Relaxed structures from a DFT study of MoO(OH) adsorbed on Si-terminated Mo5Si3(110)

They can include metastable forms and reference structures, such as a clean host or a free molecule. Learned potentials proposed many of the starting structures, and made any amorphous part.

A slab (HMo31O2Si24), relaxed in rev-vdW-DF2 with the first 21 atoms held:
58
Lattice="10.0396 0 0 -0.743 10.012 0 0 0 22.5" pbc="T T F"
Si 9.141 0.834 6
Si 7.344 2.503 6
Si 5.547 4.172 6
Si 3.75 5.84 6
Si 1.953 7.509 6
Si 0.156 9.178 6
Mo 6.842 0.161 7.01
Mo 1.4 1.508 7.01
Mo 3.248 3.498 7.01
Mo 7.846 4.845 7.01
Mo -0.346 6.835 7.01
Mo 4.251 8.183 7.01
Si 4.121 0.834 7.129
Si 0.527 4.172 7.129
Si 6.973 7.509 7.129
Mo 8.93 2.409 8.058
Mo 5.758 2.597 8.058
Mo 5.335 5.746 8.058
Mo 2.164 5.935 8.058
Mo 1.741 9.083 8.058
Mo 8.61 9.272 8.058
Si 0.764 0.848 9.399
Si 7.472 0.829 9.389
Mo 1.413 3.339 9.441
Si 3.854 4.166 9.377
Si 7.213 4.159 9.38
Mo -0.352 4.99 9.416
Mo 7.858 6.675 9.428
Si 0.283 7.51 9.377
Si 3.633 7.489 9.363
Mo 6.103 8.312 9.428
Mo 4.28 9.998 9.385
Mo 3.242 1.637 9.5
Mo 5.676 2.563 10.702
Mo 5.32 5.728 10.727
Mo 2.157 5.923 10.736
Mo 8.62 9.269 10.726
Mo 8.935 2.41 10.766
Mo 1.748 9.102 10.755
Mo 7.859 4.852 11.723
Mo -0.348 6.835 11.733
Mo 4.282 8.077 11.711
Mo 6.891 0.126 11.758
Si 4.298 0.548 11.757
Mo 3.21 3.537 11.825
Si 0.471 4.225 11.791
Si 6.982 7.495 11.838
Mo 1.4 1.495 11.859
Si 9.148 0.803 12.804
Si 7.322 2.517 12.827
Si 5.618 4.222 12.825
Si 3.736 5.833 12.824
Si 1.956 7.5 12.781
Si 0.161 9.136 12.782
O 2.782 2.194 13.207
Mo 4.979 1.956 13.567
O 4.568 1.544 15.36
H 3.709 1.242 15.705

A slab (HMo31O2Si24), relaxed in rev-vdW-DF2 with the first 21 atoms held:
58
Lattice="10.0396 0 0 -0.743 10.012 0 0 0 22.5" pbc="T T F"
Si 9.141 0.834 6
Si 7.344 2.503 6
Si 5.547 4.172 6
Si 3.75 5.84 6
Si 1.953 7.509 6
Si 0.156 9.178 6
Mo 6.842 0.161 7.01
Mo 1.4 1.508 7.01
Mo 3.248 3.498 7.01
Mo 7.846 4.845 7.01
Mo -0.346 6.835 7.01
Mo 4.251 8.183 7.01
Si 4.121 0.834 7.129
Si 0.527 4.172 7.129
Si 6.973 7.509 7.129
Mo 8.93 2.409 8.058
Mo 5.758 2.597 8.058
Mo 5.335 5.746 8.058
Mo 2.164 5.935 8.058
Mo 1.741 9.083 8.058
Mo 8.61 9.272 8.058
Si 0.755 0.838 9.369
Si 7.461 0.846 9.367
Mo 3.218 1.663 9.401
Mo 1.398 3.358 9.43
Si 3.877 4.168 9.386
Si 7.216 4.164 9.379
Mo -0.363 4.989 9.431
Mo 7.85 6.686 9.419
Si 0.268 7.505 9.376
Si 3.637 7.5 9.395
Mo 6.083 8.335 9.441
Mo 5 0.006 9.459
Mo 5.751 2.555 10.715
Mo 2.163 5.928 10.733
Mo 1.742 9.072 10.729
Mo 8.569 9.271 10.735
Mo 8.934 2.402 10.757
Mo 5.323 5.778 10.755
Si 3.903 0.904 11.745
Mo 1.335 1.532 11.714
Mo 3.232 3.511 11.746
Mo 7.849 4.844 11.726
Mo -0.343 6.831 11.732
Mo 6.874 0.093 11.762
Si 0.522 4.178 11.85
Si 7.026 7.452 11.812
Mo 4.291 8.203 11.845
Si 9.15 0.814 12.825
Si 5.586 4.186 12.827
Si 3.725 5.832 12.801
Si 1.936 7.514 12.764
Si 0.145 9.171 12.753
Si 7.389 2.552 12.864
O 4.966 9.606 13.497
Mo 5.079 1.86 13.672
H 5.481 9.254 14.249
O 4.509 1.772 15.271

A slab (HMo31O2Si24), relaxed in rev-vdW-DF2 with the first 21 atoms held:
58
Lattice="10.0396 0 0 -0.743 10.012 0 0 0 22.5" pbc="T T F"
Si 9.141 0.834 6
Si 7.344 2.503 6
Si 5.547 4.172 6
Si 3.75 5.84 6
Si 1.953 7.509 6
Si 0.156 9.178 6
Mo 6.842 0.161 7.01
Mo 1.4 1.508 7.01
Mo 3.248 3.498 7.01
Mo 7.846 4.845 7.01
Mo -0.346 6.835 7.01
Mo 4.251 8.183 7.01
Si 4.121 0.834 7.129
Si 0.527 4.172 7.129
Si 6.973 7.509 7.129
Mo 8.93 2.409 8.058
Mo 5.758 2.597 8.058
Mo 5.335 5.746 8.058
Mo 2.164 5.935 8.058
Mo 1.741 9.083 8.058
Mo 8.61 9.272 8.058
Si 0.754 0.839 9.364
Si 7.463 0.815 9.377
Mo 3.208 1.671 9.385
Mo 1.392 3.364 9.428
Si 3.868 4.176 9.389
Si 7.208 4.164 9.38
Mo -0.37 4.993 9.428
Mo 7.854 6.693 9.416
Si 0.28 7.513 9.377
Si 3.641 7.499 9.399
Mo 6.077 8.331 9.441
Mo 4.987 0.017 9.501
Mo 8.913 2.391 10.726
Mo 5.731 2.513 10.703
Mo 2.16 5.946 10.726
Mo 8.598 9.265 10.736
Mo 5.336 5.752 10.766
Mo 1.759 9.091 10.755
Mo 1.293 1.531 11.711
Mo 7.851 4.859 11.722
Mo -0.347 6.833 11.733
Mo 6.883 0.125 11.826
Si 3.824 0.989 11.756
Mo 3.21 3.544 11.758
Si 0.513 4.181 11.838
Si 7.03 7.457 11.79
Mo 4.239 8.182 11.859
Si 9.135 0.819 12.824
Si 7.389 2.578 12.825
Si 5.562 4.151 12.827
Si 3.718 5.845 12.804
Si 1.911 7.511 12.781
Si 0.146 9.18 12.78
O 4.836 9.61 13.208
Mo 5.177 1.77 13.567
O 4.797 1.331 15.36
H 4.566 0.45 15.706

A slab (HMo31O2Si24), relaxed in rev-vdW-DF2 with the first 21 atoms held:
58
Lattice="10.0396 0 0 -0.743 10.012 0 0 0 22.5" pbc="T T F"
Si 9.141 0.834 6
Si 7.344 2.503 6
Si 5.547 4.172 6
Si 3.75 5.84 6
Si 1.953 7.509 6
Si 0.156 9.178 6
Mo 6.842 0.161 7.01
Mo 1.4 1.508 7.01
Mo 3.248 3.498 7.01
Mo 7.846 4.845 7.01
Mo -0.346 6.835 7.01
Mo 4.251 8.183 7.01
Si 4.121 0.834 7.129
Si 0.527 4.172 7.129
Si 6.973 7.509 7.129
Mo 8.93 2.409 8.058
Mo 5.758 2.597 8.058
Mo 5.335 5.746 8.058
Mo 2.164 5.935 8.058
Mo 1.741 9.083 8.058
Mo 8.61 9.272 8.058
Si 0.768 0.846 9.417
Si 7.463 0.839 9.415
Mo 3.224 1.668 9.405
Si 3.879 4.16 9.41
Si 7.225 4.183 9.377
Mo -0.353 4.992 9.434
Mo 7.857 6.683 9.431
Si 0.269 7.503 9.372
Si 3.629 7.5 9.394
Mo 4.292 9.996 9.358
Mo 1.41 3.344 9.458
Mo 6.092 8.326 9.45
Mo 5.798 2.624 10.72
Mo 2.167 5.915 10.742
Mo 1.703 9.041 10.747
Mo 8.58 9.282 10.735
Mo 8.953 2.397 10.774
Mo 5.307 5.784 10.755
Si 4.12 0.695 11.516
Mo 7.837 4.835 11.747
Mo -0.354 6.829 11.736
Si 0.483 4.215 11.823
Si 7.022 7.461 11.817
Mo 4.27 8.173 11.843
Mo 6.801 0.119 11.899
Mo 1.438 1.509 11.904
Mo 3.209 3.506 11.858
Si 9.151 0.815 12.804
Si 5.584 4.202 12.826
Si 3.739 5.836 12.832
Si 1.926 7.474 12.785
Si 0.137 9.139 12.774
Si 7.358 2.548 12.867
Mo 4.999 1.826 13.347
O 2.822 2.149 13.312
O 4.872 9.493 13.59
H 5.377 9.069 14.31

A slab (HMo31O2Si24), relaxed in rev-vdW-DF2 with the first 21 atoms held:
58
Lattice="10.0396 0 0 -0.743 10.012 0 0 0 22.5" pbc="T T F"
Si 9.141 0.834 6
Si 7.344 2.503 6
Si 5.547 4.172 6
Si 3.75 5.84 6
Si 1.953 7.509 6
Si 0.156 9.178 6
Mo 6.842 0.161 7.01
Mo 1.4 1.508 7.01
Mo 3.248 3.498 7.01
Mo 7.846 4.845 7.01
Mo -0.346 6.835 7.01
Mo 4.251 8.183 7.01
Si 4.121 0.834 7.129
Si 0.527 4.172 7.129
Si 6.973 7.509 7.129
Mo 8.93 2.409 8.058
Mo 5.758 2.597 8.058
Mo 5.335 5.746 8.058
Mo 2.164 5.935 8.058
Mo 1.741 9.083 8.058
Mo 8.61 9.272 8.058
Mo 5.009 0.018 9.444
Si 0.768 0.834 9.364
Si 7.469 0.825 9.393
Mo 3.241 1.651 9.426
Mo 1.409 3.35 9.428
Si 3.876 4.153 9.376
Si 7.216 4.159 9.37
Mo -0.358 4.984 9.431
Mo 7.857 6.688 9.433
Si 0.262 7.515 9.375
Si 3.62 7.512 9.356
Mo 6.088 8.328 9.453
Mo 8.952 2.437 10.729
Mo 5.343 5.737 10.713
Mo 2.136 5.915 10.709
Mo 1.751 9.096 10.716
Mo 8.582 9.295 10.731
Mo 5.777 2.53 10.751
Mo 1.438 1.544 11.699
Mo 3.278 3.52 11.737
Mo 7.874 4.829 11.712
Mo -0.354 6.849 11.73
Mo 4.173 8.149 11.693
Si 4.11 0.834 11.842
Si 6.973 7.417 11.815
Mo 6.812 0.132 11.851
Si 0.535 4.182 11.855
Si 7.384 2.535 12.799
Si 5.562 4.158 12.757
Si 3.765 5.842 12.761
Si 1.93 7.492 12.771
Si 0.212 9.266 12.805
Si 9.254 0.953 12.86
Mo 8.043 8.585 13.767
O 6.168 9.56 13.924
H 5.457 8.93 14.163
O 8.299 7.862 15.283
